Relaxed structures from a DFT study of these cases:
- a Ga dangling bond (backed by three N) with Si in place of the Ga near the interface of Al2O3 on Al0.25Ga0.75N(0001)
- a Ga dangling bond (backed by three N) near the interface of Al2O3 on Al0.25Ga0.75N(0001)

They can include metastable forms and reference structures, such as a clean host or a free molecule. Learned potentials proposed many of the starting structures, and made any amorphous part.

A periodic cell (Al71Ga55H3N75O79Si), relaxed in r2SCAN:
284
Lattice="11.4785 0 0 -0.4415 11.47 0 -0.3357 -0.4538 23.5157" pbc="T T T"
N 3.488 0.888 0.016
N 5.575 3.18 0.042
N 2.527 4.002 0.123
N 10.947 4.797 0.112
N 7.842 5.497 0.069
N 0.799 10.093 0.062
N 0.354 1.685 0.198
N 8.721 2.4 0.151
N 4.708 6.292 0.207
N 6.918 8.594 0.186
N 6.533 0.166 0.317
N 1.732 7.084 0.28
N 10.038 7.845 0.327
N 3.944 9.331 0.255
N 9.111 10.923 0.331
Al 5.171 1.461 0.727
Ga 2.179 2.181 0.725
Ga 10.473 3.009 0.748
Ga 7.346 3.722 0.687
Ga 4.319 4.466 0.769
Ga 1.217 5.257 0.805
Ga 9.569 6.001 0.81
Ga 6.537 6.765 0.782
Al 3.483 7.576 0.848
Ga 2.562 10.626 0.761
Ga 10.954 11.342 0.805
Al 8.281 0.722 0.881
Ga 0.351 8.356 0.853
Ga 8.664 9.093 0.899
Al 5.662 9.838 0.859
N 5.167 1.398 2.673
N 2.15 2.173 2.703
N 10.514 2.975 2.704
N 7.394 3.731 2.689
N 4.312 4.495 2.731
N 6.519 6.804 2.739
N 3.394 7.565 2.736
N 5.657 9.897 2.747
N 2.549 10.674 2.725
N 10.946 11.377 2.75
N 8.237 0.688 2.76
N 1.236 5.31 2.76
N 9.609 6.018 2.767
N 0.39 8.313 2.796
N 8.721 9.095 2.817
Al 6.498 0.189 3.338
Al 3.441 0.937 3.34
Ga 5.635 3.197 3.321
Ga 2.544 3.981 3.345
Ga 0.362 1.703 3.356
Ga 8.733 2.482 3.35
Ga 10.947 4.752 3.381
Ga 7.829 5.507 3.359
Ga 4.749 6.289 3.354
Al 1.679 7.051 3.377
Ga 10.065 7.812 3.384
Ga 6.948 8.585 3.408
Ga 3.867 9.37 3.351
Ga 0.805 10.122 3.4
Ga 9.162 10.896 3.389
N 6.52 0.185 5.238
N 3.408 0.904 5.26
N 0.313 1.728 5.318
N 8.786 2.486 5.31
N 5.645 3.219 5.283
N 2.543 3.983 5.3
N 10.928 4.713 5.344
N 7.811 5.552 5.315
N 4.795 6.323 5.313
N 1.665 7.045 5.277
N 10.034 7.849 5.338
N 3.841 9.397 5.306
N 0.825 10.137 5.349
N 9.173 10.845 5.342
N 6.989 8.572 5.362
Ga 8.286 0.688 5.91
Ga 5.181 1.434 5.91
Ga 2.101 2.197 5.947
Al 10.505 2.965 5.949
Ga 7.417 3.74 5.916
Ga 4.321 4.513 5.89
Ga 9.607 6.036 5.921
Al 6.531 6.815 5.91
Ga 3.43 7.59 5.92
Ga 0.347 8.336 5.94
Al 8.735 9.098 5.935
Ga 5.635 9.88 5.922
Al 2.551 10.641 5.931
Ga 11.385 -0.075 5.967
Ga 1.223 5.263 5.951
N 4.275 4.505 7.832
N 6.538 6.818 7.799
N 8.755 9.12 7.836
N 2.569 10.619 7.834
N -0.067 -0.041 7.933
N 8.291 0.718 7.86
N 5.178 1.448 7.867
N 2.067 2.234 7.928
N 10.501 2.912 7.865
N 7.446 3.706 7.873
N 1.255 5.237 7.929
N 9.623 6.029 7.865
N 3.438 7.639 7.875
N 0.351 8.33 7.89
N 5.595 9.894 7.877
Ga 5.633 3.245 8.44
Ga 4.762 6.31 8.414
Ga 6.967 8.627 8.445
Ga 6.537 0.209 8.521
Ga 3.41 0.931 8.52
Al 0.339 1.698 8.545
Al 8.75 2.444 8.453
Al 2.577 3.979 8.479
Ga 10.909 4.731 8.503
Ga 7.846 5.532 8.463
Ga 1.683 7.067 8.509
Ga 10.059 7.813 8.51
Al 3.864 9.396 8.479
Ga 0.806 10.11 8.543
Ga 9.176 10.913 8.516
N 4.773 6.292 10.332
N 8.758 2.384 10.353
N 5.61 3.281 10.376
N 2.657 3.993 10.387
N 7.822 5.533 10.41
N 6.945 8.703 10.38
N 3.876 9.447 10.378
N 6.615 0.255 10.518
N 3.406 0.901 10.493
N 0.318 1.692 10.493
N 10.868 4.699 10.474
N 1.696 7.049 10.484
N 10.054 7.8 10.458
N 0.834 10.076 10.511
N 9.114 10.996 10.494
Ga 7.41 3.714 10.918
Ga 1.235 5.212 10.887
Al 10.46 2.923 11.046
Al 4.385 4.574 10.983
Ga 6.512 6.864 10.959
Ga 3.506 7.617 10.978
Ga 8.732 9.15 11.02
Al 5.634 9.933 11.003
Ga 5.167 1.526 11.054
Ga 2.104 2.241 11.071
Al 2.555 10.617 11.12
Ga -0.083 -0.149 11.21
Si 8.32 0.756 11.24
Ga 9.543 6.027 11.168
Ga 0.34 8.277 11.151
O 4.733 4.773 12.74
O 1.176 5.005 12.715
O 6.612 7.332 12.725
O 5.352 9.897 12.735
O 7.328 3.421 12.752
O 3.878 7.479 12.78
O 9.069 8.963 12.831
O 4.739 2.038 12.857
O 10.426 2.988 12.859
O 2.596 10.788 12.917
O 1.876 2.437 12.984
O 9.018 6.106 12.994
O -0.246 10.725 12.993
O 0.235 7.882 13.05
Al 5.69 3.408 13.626
Al 8.171 7.635 13.561
Al 8.757 2.782 13.689
Al 0.514 3.58 13.67
Al 5.335 8.273 13.699
Al 3.98 6.027 13.804
Al 0.833 6.377 13.785
Al 4.175 10.709 13.83
Al 3.317 2.182 13.993
Al 10.577 9.19 13.956
Al 1.142 11.167 14.194
O 8.664 1.232 14.591
O -0.36 5.327 14.585
O 2.4 6.179 14.658
O 5.521 0.386 14.818
O 4.132 3.57 14.837
Al 9.33 5.66 14.775
O 6.971 8.542 14.757
O 5.106 6.755 14.916
O 4.248 9.285 14.866
O 3.073 0.716 15.01
O 0.422 0.804 15.045
O 9.014 3.904 15.01
O 9.61 7.577 14.978
O 6.661 2.892 15.081
O 0.758 9.657 15.124
O 9.481 10.175 15.133
Al 10.151 0.435 15.242
Al 7.032 1.066 15.419
O 0.874 3.35 15.401
O 7.528 5.826 15.503
Al 8.003 9.527 15.851
Al 6.516 7.209 16.009
Al 7.503 4.109 16.157
Al -0.109 4.729 16.328
Al 4.499 0.754 16.355
Al 2.35 6.353 16.427
O 7.252 10.988 16.41
Al 0.548 1.919 16.542
Al 4.348 3.873 16.581
Al 4.034 9.023 16.558
O 2.515 8.1 16.74
O 10.296 1.276 16.765
O 9.746 5.663 16.799
Al 0.994 9.118 16.775
O 0.73 6.143 16.872
Al 9.66 7.45 16.892
O 6.144 1.329 17.032
O 7.994 8.141 16.976
O 3.816 2.277 17.129
O 5.931 4.425 17.218
O 5.314 7.936 17.22
O 3.264 5.119 17.294
O 10.811 8.767 17.292
O 3.944 10.656 17.295
O -0.209 3.399 17.546
O 8.482 3.689 17.655
Al 7.154 0.282 17.928
Al 9.603 2.372 17.944
O 1.505 1.315 17.982
O 1.566 9.806 18.367
Al 9.076 5.233 18.546
O 8.479 1.096 18.649
Al 3.271 2.236 18.81
O 9.726 7.098 18.846
Al 5.065 7.576 18.942
Al 5.89 4.542 19.039
Al 10.272 9.201 18.962
Al 1.514 -0.083 19.098
O 5.892 10.702 19.09
O 2.102 3.587 19.209
Al 2.922 5.218 19.243
O 8.675 10.007 19.203
Al 4.075 10.567 19.213
O -0.639 10.916 19.176
Al 0.273 3.352 19.33
O 4.647 5.913 19.305
O 3.738 8.725 19.263
O 1.681 6.557 19.356
O 3.394 0.528 19.469
O 10.551 2.052 19.476
O 4.79 3.189 19.527
O 10.639 4.831 19.494
Al 1.939 8.362 19.524
Al 9.839 0.382 19.561
O 7.526 5.115 19.569
Al -0.187 6.565 19.687
Al 7.1 9.6 19.723
O 6.491 8.005 19.807
O 0.109 8.422 19.948
O 1.574 -0.343 21.019
O 6.704 1.985 21.222
O 0.539 3.515 21.218
O 3.035 5.037 21.175
O 3.974 10.527 21.191
O 9.285 0.52 21.29
O 2.038 8.585 21.345
O 3.399 2.203 21.429
Al 5.22 2.85 21.415
O 5.787 4.674 21.427
Al 3.175 0.376 21.548
O 8.925 3.761 21.471
Al 7.583 5.043 21.508
O 10.81 6.282 21.454
O 7.226 9.673 21.495
O 8.013 6.839 21.603
O 4.814 7.555 21.599
O 10.014 9.193 21.623
Al 0.464 9.517 21.626
Al 10.585 4.458 21.707
Al 8.325 2.032 21.768
Al 2.231 3.552 21.755
Al 6.617 7.988 21.754
Al 4.461 5.808 21.853
Al 3.661 8.919 21.904
Al 9.624 7.454 22.014
Al 8.739 10.39 22.028
H 0.015 1.21 22.692
H 6.225 -0.305 22.806
H 1.362 6.652 22.775

A periodic cell (Al71Ga55H3N75O79Si, charge +1, net moment 1 μB), relaxed in r2SCAN:
284
Lattice="11.4785 0 0 -0.4415 11.47 0 -0.3357 -0.4538 23.5157" pbc="T T T"
N 3.487 0.889 0.02
N 5.575 3.181 0.046
N 2.527 4.002 0.126
N 10.947 4.797 0.119
N 7.841 5.498 0.074
N 0.799 10.094 0.067
N 0.353 1.686 0.204
N 8.72 2.402 0.159
N 4.707 6.293 0.211
N 6.917 8.596 0.191
N 6.532 0.167 0.325
N 1.731 7.084 0.284
N 10.037 7.846 0.334
N 3.944 9.332 0.259
N 9.11 10.925 0.337
Al 5.17 1.462 0.729
Ga 2.178 2.182 0.726
Ga 7.345 3.723 0.69
Ga 10.473 3.01 0.752
Ga 4.319 4.467 0.771
Ga 1.217 5.257 0.807
Ga 9.568 6.002 0.813
Ga 6.536 6.766 0.783
Al 3.482 7.577 0.849
Ga 2.561 10.627 0.762
Ga 10.954 11.342 0.808
Al 8.28 0.723 0.885
Ga 0.351 8.356 0.855
Ga 8.662 9.094 0.902
Al 5.661 9.839 0.863
N 5.166 1.396 2.68
N 2.148 2.171 2.707
N 10.512 2.973 2.712
N 7.393 3.729 2.696
N 4.311 4.492 2.736
N 6.518 6.801 2.744
N 3.393 7.563 2.74
N 2.547 10.672 2.729
N 8.236 0.686 2.769
N 1.235 5.307 2.765
N 9.608 6.016 2.772
N 0.389 8.31 2.801
N 8.719 9.093 2.823
N 5.655 9.895 2.754
N 10.945 11.375 2.756
Al 6.496 0.186 3.338
Al 3.438 0.935 3.338
Ga 5.634 3.196 3.321
Ga 2.542 3.978 3.344
Ga 3.864 9.367 3.348
Ga 0.361 1.701 3.355
Ga 8.732 2.481 3.351
Ga 10.946 4.749 3.381
Ga 7.827 5.505 3.359
Ga 4.747 6.286 3.353
Al 1.678 7.048 3.377
Ga 10.065 7.809 3.382
Ga 6.947 8.582 3.407
Ga 0.804 10.118 3.398
Ga 9.161 10.893 3.388
N 6.516 0.18 5.246
N 3.405 0.899 5.263
N 0.31 1.723 5.325
N 8.784 2.481 5.321
N 5.644 3.215 5.291
N 2.54 3.978 5.304
N 7.809 5.545 5.322
N 4.792 6.317 5.317
N 1.662 7.039 5.28
N 10.031 7.842 5.341
N 3.837 9.39 5.308
N 10.926 4.707 5.35
N 6.987 8.565 5.367
N 0.822 10.131 5.352
N 9.171 10.839 5.35
Ga 8.284 0.683 5.898
Ga 5.173 1.431 5.9
Ga 2.098 2.194 5.944
Al 10.505 2.961 5.949
Ga 7.414 3.736 5.915
Ga 4.316 4.51 5.887
Ga 1.221 5.258 5.949
Ga 9.605 6.029 5.918
Al 6.527 6.807 5.909
Ga 3.427 7.583 5.916
Ga 0.345 8.329 5.936
Al 8.733 9.088 5.93
Ga 5.63 9.868 5.91
Al 2.548 10.634 5.927
Ga 11.387 -0.08 5.96
N 4.271 4.497 7.835
N 6.535 6.808 7.803
N 8.752 9.108 7.841
N 2.564 10.611 7.834
N -0.07 -0.049 7.939
N 8.287 0.708 7.87
N 5.17 1.442 7.87
N 2.062 2.226 7.933
N 10.496 2.904 7.877
N 7.446 3.697 7.888
N 1.251 5.228 7.934
N 9.619 6.02 7.868
N 3.435 7.629 7.875
N 0.347 8.32 7.891
N 5.589 9.882 7.876
Al 8.749 2.44 8.432
Ga 5.626 3.241 8.434
Ga 4.757 6.301 8.414
Ga 6.961 8.613 8.44
Ga 6.518 0.193 8.468
Ga 3.4 0.922 8.513
Al 0.338 1.691 8.546
Al 2.574 3.972 8.479
Ga 10.908 4.728 8.503
Ga 7.845 5.528 8.464
Ga 1.68 7.058 8.506
Ga 10.061 7.799 8.508
Al 3.856 9.383 8.473
Ga 0.805 10.096 8.537
Ga 9.183 10.893 8.476
N 4.77 6.282 10.335
N 8.752 2.339 10.374
N 5.606 3.272 10.374
N 2.655 3.983 10.391
N 7.822 5.52 10.418
N 6.939 8.695 10.377
N 3.872 9.439 10.372
N 6.618 0.244 10.509
N 3.403 0.889 10.49
N 0.313 1.681 10.501
N 10.856 4.686 10.479
N 1.691 7.04 10.483
N 10.05 7.789 10.459
N 0.827 10.065 10.507
N 9.099 10.987 10.499
Ga 7.391 3.717 10.918
Ga 1.232 5.204 10.887
Si 8.292 0.709 10.984
Al 4.38 4.569 10.991
Ga 6.504 6.854 10.967
Ga 3.5 7.607 10.976
Ga 8.723 9.114 11.023
Al 5.619 9.905 11.005
Ga 5.142 1.533 11.051
Ga 2.104 2.235 11.077
Al 10.472 2.918 11.06
Al 2.55 10.603 11.118
Ga -0.061 -0.155 11.214
Ga 9.542 6.019 11.186
Ga 0.338 8.265 11.156
O 7.34 3.351 12.733
O 4.751 4.767 12.749
O 1.168 4.999 12.711
O 6.61 7.348 12.724
O 5.345 9.925 12.734
O 3.887 7.49 12.775
O 9.064 8.963 12.829
O 4.739 2.028 12.851
O 10.403 2.978 12.868
O 2.581 10.774 12.908
O 1.877 2.434 12.987
O 9.007 6.099 13.01
O 0.233 7.875 13.048
O -0.263 10.73 12.992
Al 5.694 3.389 13.638
Al 8.166 7.638 13.571
Al 0.511 3.584 13.677
Al 5.335 8.297 13.707
Al 8.752 2.852 13.752
Al 3.999 6.042 13.8
Al 0.844 6.375 13.788
Al 4.155 10.734 13.843
Al 3.317 2.17 13.997
Al 10.578 9.176 13.971
Al 1.141 11.153 14.193
O 8.667 1.207 14.457
O -0.355 5.329 14.582
O 2.417 6.17 14.646
O 5.542 0.403 14.807
O 4.167 3.532 14.846
Al 9.344 5.69 14.808
O 6.974 8.56 14.757
O 5.115 6.774 14.915
O 4.251 9.303 14.868
O 3.101 0.682 14.988
O 0.437 0.801 15.043
O 9.616 7.596 14.979
O 6.728 2.9 15.065
O 9.043 3.932 15.063
O 0.745 9.641 15.115
O 9.483 10.187 15.12
Al 10.157 0.448 15.197
Al 7.056 1.065 15.405
O 0.882 3.353 15.399
O 7.531 5.842 15.511
Al 8.012 9.543 15.851
Al 6.52 7.228 16.017
Al 7.503 4.132 16.189
Al -0.102 4.741 16.332
Al 4.521 0.761 16.359
Al 2.363 6.361 16.419
O 7.281 11.023 16.393
Al 0.539 1.928 16.538
Al 4.346 3.868 16.593
Al 4.038 9.034 16.563
O 10.255 1.338 16.694
O 2.522 8.109 16.727
O 9.754 5.686 16.803
O 0.737 6.165 16.846
Al 0.992 9.114 16.774
Al 9.661 7.468 16.915
O 6.163 1.348 17.016
O 7.995 8.16 16.975
O 3.816 2.269 17.134
O 5.932 4.422 17.221
O 5.318 7.946 17.222
O 3.263 5.119 17.287
O 10.807 8.784 17.298
O 3.958 10.668 17.295
O -0.202 3.412 17.546
O 8.486 3.711 17.674
Al 7.163 0.298 17.924
Al 9.606 2.388 17.942
O 1.49 1.31 17.964
O 1.567 9.808 18.361
O 8.492 1.106 18.642
Al 9.08 5.25 18.563
Al 3.284 2.243 18.822
O 9.726 7.109 18.854
Al 5.066 7.584 18.947
Al 10.274 9.216 18.973
Al 1.515 -0.079 19.09
Al 5.891 4.55 19.05
O 5.899 10.717 19.083
O 2.107 3.589 19.207
Al 2.92 5.225 19.247
O 8.675 10.019 19.208
Al 4.081 10.575 19.218
O -0.639 10.928 19.174
Al 0.278 3.362 19.333
O 4.646 5.919 19.3
O 3.74 8.734 19.258
O 1.68 6.564 19.35
O 3.39 0.532 19.464
O 10.558 2.059 19.466
O 4.795 3.191 19.527
O 10.645 4.843 19.494
Al 1.941 8.37 19.526
Al 9.842 0.394 19.569
O 7.525 5.13 19.576
Al -0.185 6.576 19.698
Al 7.1 9.613 19.73
O 6.492 8.018 19.809
O 0.112 8.431 19.953
O 1.575 -0.342 21.017
O 6.706 1.988 21.225
O 0.54 3.522 21.219
O 3.035 5.041 21.175
O 3.976 10.533 21.19
O 9.288 0.529 21.295
O 2.042 8.588 21.347
O 3.401 2.206 21.428
Al 5.222 2.852 21.421
O 5.785 4.678 21.426
O 8.926 3.766 21.474
Al 7.583 5.049 21.514
O 10.81 6.288 21.461
O 7.224 9.682 21.502
Al 3.173 0.379 21.55
O 8.012 6.845 21.609
O 4.814 7.558 21.599
O 10.013 9.198 21.626
Al 0.466 9.521 21.629
Al 10.586 4.463 21.714
Al 8.325 2.038 21.775
Al 2.232 3.555 21.757
Al 6.617 7.994 21.757
Al 4.46 5.812 21.857
Al 3.663 8.924 21.907
Al 9.622 7.46 22.021
Al 8.739 10.397 22.032
H 0.012 1.21 22.697
H 6.227 -0.304 22.814
H 1.36 6.653 22.779

A periodic cell (Al71Ga55H3N75O79Si, charge +2), relaxed in r2SCAN:
284
Lattice="11.4785 0 0 -0.4415 11.47 0 -0.3357 -0.4538 23.5157" pbc="T T T"
N 3.487 0.888 0.018
N 5.574 3.179 0.054
N 2.526 4.001 0.121
N 10.946 4.795 0.112
N 7.839 5.495 0.075
N 0.799 10.092 0.066
N 0.352 1.684 0.203
N 8.718 2.399 0.168
N 4.707 6.291 0.206
N 6.916 8.594 0.194
N 6.534 0.166 0.337
N 1.731 7.082 0.278
N 10.036 7.843 0.334
N 3.944 9.331 0.255
N 9.108 10.924 0.348
Al 5.167 1.461 0.722
Ga 2.179 2.182 0.714
Ga 10.475 3.011 0.741
Ga 7.342 3.723 0.68
Ga 4.316 4.467 0.761
Ga 1.216 5.255 0.794
Ga 9.568 5.998 0.803
Ga 6.533 6.762 0.774
Al 3.482 7.574 0.838
Ga 0.352 8.353 0.845
Ga 2.562 10.625 0.751
Ga 10.957 11.339 0.799
Al 8.279 0.722 0.891
Ga 8.662 9.088 0.896
Al 5.659 9.834 0.857
N 5.161 1.394 2.682
N 2.146 2.171 2.701
N 10.513 2.972 2.712
N 7.391 3.73 2.7
N 4.308 4.492 2.731
N 6.516 6.798 2.74
N 3.391 7.558 2.732
N 2.547 10.669 2.723
N 8.235 0.684 2.798
N 1.234 5.304 2.757
N 9.607 6.011 2.767
N 0.39 8.306 2.795
N 8.72 9.086 2.825
N 5.652 9.89 2.755
N 10.949 11.372 2.757
Al 6.476 0.179 3.318
Al 3.43 0.932 3.327
Ga 0.366 1.701 3.344
Ga 8.736 2.499 3.325
Ga 5.628 3.198 3.309
Ga 2.541 3.978 3.334
Ga 7.828 5.509 3.349
Ga 4.744 6.284 3.344
Ga 3.856 9.359 3.335
Ga 10.95 4.753 3.372
Al 1.678 7.043 3.367
Ga 10.071 7.8 3.371
Ga 6.944 8.573 3.393
Ga 0.809 10.109 3.387
Ga 9.177 10.875 3.359
N 6.505 0.174 5.261
N 3.398 0.895 5.255
N 0.311 1.721 5.317
N 8.782 2.48 5.347
N 5.64 3.216 5.283
N 2.538 3.976 5.298
N 10.925 4.704 5.343
N 7.811 5.545 5.316
N 4.791 6.315 5.311
N 1.661 7.035 5.273
N 10.034 7.836 5.333
N 3.832 9.384 5.297
N 0.823 10.124 5.345
N 6.986 8.558 5.357
N 9.172 10.835 5.373
Ga 8.285 0.68 5.688
Ga -0.066 -0.077 5.948
Ga 5.15 1.447 5.886
Ga 2.099 2.196 5.939
Al 10.523 2.965 5.945
Ga 7.396 3.751 5.909
Ga 4.31 4.513 5.881
Ga 1.222 5.257 5.944
Ga 9.607 6.024 5.914
Al 6.524 6.801 5.903
Ga 3.422 7.576 5.909
Ga 0.346 8.322 5.931
Al 8.729 9.062 5.918
Ga 5.619 9.837 5.893
Al 2.549 10.629 5.92
N 5.146 1.455 7.849
N 4.271 4.495 7.829
N 6.534 6.808 7.798
N 8.754 9.075 7.824
N 2.573 10.608 7.828
N -0.041 -0.051 7.923
N 2.058 2.228 7.928
N 10.511 2.909 7.865
N 7.437 3.708 7.874
N 1.254 5.227 7.929
N 9.62 6.008 7.865
N 3.432 7.62 7.869
N 0.349 8.316 7.887
N 5.577 9.853 7.853
N 8.285 0.691 8.331
Ga 6.391 0.152 8.437
Al 8.776 2.536 8.426
Ga 5.621 3.248 8.438
Ga 4.755 6.298 8.415
Ga 6.96 8.603 8.445
Ga 3.38 0.923 8.519
Al 2.575 3.973 8.481
Ga 10.922 4.736 8.512
Ga 7.843 5.54 8.471
Ga 1.682 7.053 8.509
Ga 10.073 7.774 8.516
Al 3.845 9.365 8.474
Ga 0.827 10.083 8.543
Ga 9.281 10.793 8.452
Al 0.344 1.693 8.553
Si 8.289 0.694 10.216
N 4.772 6.282 10.334
N 8.764 2.377 10.386
N 5.609 3.272 10.371
N 2.658 3.983 10.39
N 7.824 5.522 10.42
N 6.941 8.703 10.373
N 3.878 9.44 10.369
N 6.6 0.245 10.498
N 3.406 0.89 10.489
N 0.312 1.682 10.502
N 10.86 4.685 10.482
N 1.693 7.042 10.482
N 10.049 7.791 10.46
N 0.828 10.066 10.507
N 9.12 10.977 10.495
Ga 7.385 3.725 10.939
Ga 1.237 5.206 10.895
Al 4.382 4.57 10.997
Ga 6.503 6.856 10.974
Ga 3.503 7.608 10.982
Ga 8.72 9.117 11.039
Al 5.624 9.909 11.019
Ga 5.144 1.538 11.064
Ga 2.107 2.238 11.088
Al 10.478 2.919 11.082
Al 2.554 10.602 11.122
Ga -0.057 -0.149 11.228
Ga 9.544 6.021 11.197
Ga 0.339 8.266 11.164
O 7.339 3.336 12.736
O 1.174 5.001 12.715
O 6.615 7.358 12.723
O 5.344 9.932 12.74
O 4.76 4.768 12.75
O 3.894 7.491 12.775
O 9.069 8.96 12.833
O 4.737 2.031 12.851
O 10.404 2.978 12.879
O 2.579 10.77 12.906
O 1.876 2.437 12.988
O 9.006 6.094 13.014
O 0.236 7.871 13.048
O -0.262 10.729 12.994
Al 5.695 3.387 13.648
Al 8.169 7.636 13.582
Al 0.51 3.593 13.689
Al 5.338 8.303 13.716
Al 8.748 2.86 13.766
Al 4.006 6.044 13.802
Al 0.85 6.376 13.797
Al 4.148 10.739 13.851
Al 3.314 2.17 14.004
Al 10.582 9.171 13.983
Al 1.142 11.149 14.199
O 8.665 1.19 14.406
O -0.351 5.32 14.579
O 2.425 6.17 14.648
O 5.544 0.408 14.805
O 4.175 3.529 14.848
Al 9.349 5.689 14.818
O 6.978 8.562 14.76
O 5.122 6.778 14.914
O 4.251 9.305 14.872
O 3.106 0.672 14.983
O 0.439 0.798 15.045
O 9.623 7.594 14.979
O 6.745 2.898 15.064
O 9.05 3.931 15.075
O 0.744 9.634 15.114
O 9.486 10.187 15.121
Al 10.156 0.45 15.183
Al 7.062 1.061 15.4
O 0.893 3.353 15.405
O 7.536 5.843 15.511
Al 8.016 9.546 15.855
Al 6.524 7.23 16.023
Al 7.506 4.134 16.196
Al -0.096 4.742 16.337
Al 4.528 0.761 16.362
Al 2.369 6.364 16.421
O 7.289 11.032 16.389
Al 0.535 1.929 16.538
Al 4.345 3.868 16.596
Al 4.04 9.035 16.568
O 10.239 1.358 16.672
O 2.525 8.11 16.729
O 9.759 5.686 16.804
O 0.739 6.174 16.834
Al 0.993 9.11 16.776
Al 9.664 7.467 16.921
O 6.167 1.351 17.013
O 8 8.161 16.977
O 3.816 2.268 17.13
O 5.932 4.424 17.219
O 5.32 7.946 17.225
O 3.263 5.119 17.291
O 10.807 8.785 17.3
O 3.961 10.67 17.298
O -0.2 3.415 17.549
O 8.485 3.714 17.681
Al 7.165 0.301 17.924
Al 9.604 2.389 17.942
O 1.489 1.312 17.965
O 1.567 9.807 18.361
O 8.494 1.105 18.644
Al 9.081 5.25 18.568
Al 3.28 2.241 18.817
O 9.727 7.103 18.856
Al 5.068 7.584 18.949
Al 5.891 4.55 19.048
Al 10.275 9.221 18.973
Al 1.515 -0.078 19.089
O 5.901 10.72 19.083
O 2.108 3.587 19.212
Al 2.918 5.226 19.247
O 8.676 10.02 19.218
Al 4.083 10.577 19.218
O -0.639 10.931 19.172
Al 0.28 3.357 19.334
O 4.646 5.918 19.305
O 1.676 6.566 19.348
O 3.741 8.735 19.263
O 3.388 0.532 19.466
O 10.558 2.057 19.464
O 4.797 3.187 19.523
O 10.643 4.838 19.508
Al 1.941 8.371 19.525
Al 9.842 0.394 19.574
O 7.523 5.131 19.578
Al -0.185 6.577 19.702
Al 7.099 9.617 19.734
O 6.493 8.02 19.813
O 0.108 8.435 19.957
O 1.573 -0.342 21.018
O 6.702 1.978 21.235
O 0.539 3.513 21.22
O 3.031 5.043 21.174
O 3.979 10.535 21.192
O 9.291 0.53 21.302
O 2.041 8.587 21.347
O 3.405 2.206 21.43
Al 5.22 2.849 21.408
O 5.785 4.671 21.428
Al 3.174 0.378 21.542
O 8.921 3.762 21.477
Al 7.581 5.046 21.508
O 10.812 6.289 21.465
O 7.22 9.684 21.509
O 8.01 6.842 21.613
O 4.816 7.557 21.602
O 10.011 9.2 21.636
Al 0.465 9.52 21.623
Al 2.232 3.554 21.748
Al 10.584 4.461 21.698
Al 8.323 2.034 21.776
Al 4.46 5.811 21.848
Al 6.617 7.993 21.753
Al 3.664 8.923 21.899
Al 9.621 7.46 22.018
Al 8.737 10.397 22.036
H 0.01 1.207 22.696
H 6.235 -0.303 22.826
H 1.359 6.651 22.772
